Relaxed surfaces of In2ZnS4 (P21/m)

Miller indices refer to the conventional cell with roughly a = 6.7 Å, b = 3.9 Å, c = 12.4 Å, beta = 100.3°. A slab's termination, or an adsorbate's site, needn't be the most stable one. Unless it was free, the lattice is the bulk crystal's, which may come from another functional.

A (001) slab (4 In, 8 S and 2 Zn atoms), relaxed in r2SCAN+rVV10:
14
Lattice="3.8695 0 0 0 6.6912 0 0 0 23.7455" pbc="T T F"
S 0.967 1.546 7.247
S 2.902 5.114 7.151
In 0.967 3.856 7.989
Zn 2.902 0.58 8.075
S 2.902 0.543 10.457
S 0.967 3.913 10.522
In 0.967 1.628 11.823
In 2.902 5.063 11.923
S 2.902 2.778 13.224
S 0.967 6.148 13.289
Zn 0.967 6.111 15.671
In 2.902 2.836 15.757
S 2.902 5.145 16.498
S 0.967 1.577 16.595

A (011) slab (12 In, 24 S and 6 Zn atoms), relaxed in r2SCAN+rVV10:
42
Lattice="6.6912 0 0 -2.207 12.9536 0 0 0 26.3261" pbc="T T F"
S -0.991 9.893 7.031
In 1.046 10.621 7.894
S 3.735 0.07 8.017
S 6.295 2.274 8.828
S 2.64 9.029 8.835
In 1.66 0.962 9.055
Zn 4.867 9.728 9.135
S 1.863 5.255 9.645
Zn 0.003 4.143 10.101
S -1.744 11.95 10.097
In 5.069 0.536 10.328
S -0.861 8.299 10.709
In 1.477 8.899 11.026
S 2.903 1.724 11.104
In 2.98 4.367 11.542
S 1.649 11.401 11.702
S 5.374 4.713 11.856
In -0.55 12.624 12.381
S 2.764 7.555 12.611
S 6.197 1.108 12.669
Zn 4.938 8.466 12.822
Zn -0.454 3.332 13.504
S 1.72 4.242 13.715
S -1.713 10.69 13.657
In 2.828 12.127 13.945
S -0.89 7.085 14.47
S 2.835 0.397 14.624
In 1.504 7.43 14.784
S 1.581 10.074 15.222
In 3.007 2.899 15.3
S 5.345 3.498 15.617
In -0.585 11.262 15.998
Zn 4.482 7.654 16.225
S 4.021 12.801 16.229
S 2.621 6.543 16.681
Zn 6.308 2.07 17.191
In 2.825 10.836 17.271
S 1.844 2.769 17.492
S 4.88 9.524 17.498
S 0.749 11.728 18.309
In 3.438 1.176 18.432
S 5.475 1.904 19.295

A (100) slab (8 In, 16 S and 4 Zn atoms), relaxed in r2SCAN+rVV10:
28
Lattice="3.8695 0 0 0 12.5576 0 0 0 27.6811" pbc="T T F"
S 2.902 1.026 7.452
Zn 2.902 3.239 7.751
S 0.967 4.473 7.911
In 0.967 0.377 9.024
S 0.967 8.235 9.439
S 2.902 11.638 10.271
In 0.967 4.628 10.376
In 2.902 8.958 10.68
S 0.967 2.096 10.918
S 2.902 5.586 11.497
In 2.902 0.782 12.25
S 2.902 8.923 13.129
S 0.967 12.253 13.582
Zn 2.902 5.008 13.826
Zn 0.967 9.902 13.855
S 2.902 2.657 14.099
S 0.967 5.986 14.552
In 0.967 1.57 15.431
S 0.967 9.323 16.185
S 2.902 0.256 16.763
In 0.967 5.951 17.001
In 2.902 10.282 17.305
S 0.967 3.272 17.41
S 2.902 6.675 18.242
In 2.902 1.975 18.657
S 2.902 10.437 19.77
Zn 0.967 11.67 19.93
S 0.967 1.326 20.229

A (10-2) slab (12 In, 24 S and 6 Zn atoms), relaxed in r2SCAN+rVV10:
42
Lattice="3.8695 0 0 0 16.6647 0 0 0 28.2526" pbc="T T F"
S 0.967 7.271 7.081
S 0.967 14.967 7.701
S 0.967 11.545 7.76
In 2.902 13.259 8.145
S 0.967 2.306 8.316
In 2.902 7.413 8.462
Zn 2.902 3.273 8.989
In 0.967 0.047 9.421
S 2.902 5.31 10.034
In 0.967 11.066 10.244
S 2.902 9.22 10.263
S 2.902 12.802 10.658
S 2.902 0.042 10.957
Zn 0.967 5.221 11.352
Zn 2.902 14.664 12.114
S 0.967 3.091 12.251
S 0.967 7.006 12.815
In 2.902 8.767 12.835
S 0.967 10.541 12.902
S 0.967 14.657 13.393
In 2.902 2.876 13.772
In 0.967 12.505 14.48
S 2.902 0.724 14.86
S 2.902 4.84 15.351
In 0.967 6.614 15.418
S 2.902 8.375 15.438
S 2.902 12.29 16.002
Zn 0.967 0.717 16.139
Zn 2.902 10.16 16.901
S 0.967 15.339 17.296
S 0.967 2.579 17.595
In 2.902 4.315 18.009
S 0.967 6.161 17.99
S 0.967 10.071 18.218
In 2.902 15.334 18.832
Zn 0.967 12.108 19.264
In 0.967 7.968 19.79
S 2.902 13.075 19.936
In 0.967 2.122 20.108
S 2.902 3.836 20.493
S 2.902 0.414 20.552
S 2.902 8.11 21.172

A (12-1) slab (24 In, 48 S and 12 Zn atoms), relaxed in r2SCAN+rVV10:
84
Lattice="13.1503 0 0 -4.5633 13.1619 0 0 0 26.519" pbc="T T F"
S -3.831 13.111 7.419
S -0.091 11.97 7.516
Zn 2.946 0.327 7.948
S -0.459 3.526 8.18
S 4.845 9.59 8.367
S 3.6 2.445 8.63
S 8.75 8.519 8.623
In 1.818 4.035 8.739
In 9.039 10.99 8.687
S -1.228 7.093 9.102
In 12.628 1.172 9.32
S 3.54 12.824 9.34
In 6.438 8.261 9.411
S 2.555 6.227 9.498
Zn 0.807 7.793 9.641
In 1.151 11.909 9.556
Zn 4.87 11.087 10.08
S 7.23 12.022 10.101
S 7.22 3.616 10.154
In -1.63 4.802 10.171
S -2.275 10.902 10.37
S 1.633 9.654 10.542
S 10.839 2.348 10.82
In -2.751 8.385 10.753
In 8.192 1.585 10.876
Zn 3.442 2.005 10.939
S 1.175 1.248 11.214
S 5.076 0.439 11.332
S 5.986 6.844 11.34
S 9.763 5.966 11.638
Zn 7.525 5.064 11.83
In 2.497 5.58 11.937
In -4.033 11.914 11.992
S 0.053 4.744 12.108
S 4.689 10.533 12.323
S 3.883 3.681 12.453
S 8.595 9.414 12.562
Zn 1.086 9.23 12.758
In -0.583 2.26 12.861
S -1.131 8.413 12.865
In 6.186 8.739 12.955
S 8.188 0.722 13.222
S 2.681 7.565 13.297
In 0.119 12.71 13.564
In -1.699 6.028 13.658
S 7.436 13.037 13.654
Zn 5.219 12.219 13.761
S -2.29 12.035 13.957
S 6.986 4.606 14.066
S 1.617 10.916 14.196
S 10.815 3.543 14.411
In -2.812 9.535 14.526
In 8.372 2.707 14.582
Zn 3.344 3.223 14.689
S 1.106 2.322 14.881
S 4.882 1.444 15.179
S 5.792 7.848 15.187
S 9.693 7.039 15.305
Zn 7.427 6.282 15.58
In 2.676 6.703 15.643
S 0.029 5.939 15.699
In -4.094 13.064 15.766
S 4.673 11.795 15.977
S 8.58 10.547 16.149
In -0.651 3.485 16.348
S 3.649 4.671 16.365
S -0.925 9.428 16.418
Zn 1.435 10.363 16.439
Zn 10.062 0.494 16.878
S 8.314 2.061 17.021
In 5.154 9.54 16.963
In 4.431 0.026 17.108
In -1.759 7.115 17.199
S 2.766 8.625 17.179
S 12.096 1.194 17.417
In 9.051 4.253 17.78
In -2.734 10.459 17.832
S 7.268 5.842 17.889
S -2.445 12.93 17.896
S 1.461 11.859 18.152
S 11.327 4.762 18.339
Zn 7.923 7.96 18.571
S 6.396 9.48 19.003
S 10.136 8.339 19.1

A (120) slab (24 In, 48 S and 12 Zn atoms), relaxed in r2SCAN+rVV10:
84
Lattice="12.5576 0 0 2.3519 13.7305 0 0 0 25.6411" pbc="T T F"
S 3.435 13.249 7.085
S 10.318 12.393 7.214
S 6.16 10.483 7.622
Zn 5.504 12.579 7.832
S 1.771 3.195 7.89
S 13.11 9.544 8.01
S 8.351 2.132 8.071
In 1.985 11.56 8.183
In 10.842 10.484 8.4
In 3.934 2.577 8.744
S 4.634 0.299 8.846
S 2.557 6.752 8.822
Zn 8.423 0.086 8.942
In 0.347 1.232 8.874
S 9.144 6.015 9.086
S 13.316 13.338 9.434
In 9.084 3.714 9.663
In 1.036 4.928 9.734
Zn 4.535 6.361 9.749
S 5.398 4.212 9.783
In 5.757 9.973 9.905
S 11.726 3.168 10.145
S 9.541 9.468 10.189
S 3.232 10.578 10.156
In 1.526 8.598 10.315
Zn 9.919 7.175 10.81
S 5.994 7.697 10.796
S 1.528 0.506 11.008
S 12.31 6.826 10.973
Zn 3.877 0.033 11.072
S 10.038 13.374 11.121
S 6.74 11.565 11.576
In 14.513 12.493 11.59
S 2.14 4.172 11.917
S 12.852 10.501 11.898
In 10.359 11.095 11.881
S 8.176 3.13 11.987
In 4.709 3.678 12.156
In 12.829 2.347 12.411
S 2.706 7.911 12.617
Zn 8.686 0.951 12.707
S 4.814 1.339 12.718
S 8.92 7.162 12.923
Zn 5.048 7.55 12.934
S 11.027 0.59 13.024
In 13.462 6.154 13.23
In 9.024 4.823 13.485
S 11.593 4.329 13.724
S 5.557 5.371 13.654
S 3.233 11.73 13.743
In 5.726 11.137 13.76
In 14.13 9.738 14.051
S 9.346 10.666 14.065
S 6.047 8.858 14.521
S 12.205 7.995 14.633
Zn 9.857 8.468 14.57
S 1.424 1.675 14.668
S 7.74 0.804 14.845
Zn 3.815 1.326 14.831
In 14.56 13.633 15.326
S 2.008 5.333 15.497
S 12.854 11.654 15.486
S 6.544 12.763 15.452
In 10.328 12.259 15.736
Zn 9.198 2.14 15.892
In 12.697 3.573 15.907
S 8.336 4.289 15.858
In 4.649 4.787 15.978
S 2.769 8.893 16.207
S 4.589 2.486 16.556
Zn 5.311 8.415 16.7
S 11.177 1.749 16.819
In 13.387 7.269 16.767
S 9.099 8.202 16.795
In 9.8 5.924 16.898
In 5.244 11.748 17.241
In 14.1 10.671 17.459
S 5.383 6.369 17.57
S 2.975 12.688 17.631
S 11.963 5.306 17.751
Zn 10.581 9.652 17.809
S 9.926 11.749 18.02
S 5.767 9.839 18.427
S 12.65 8.983 18.556
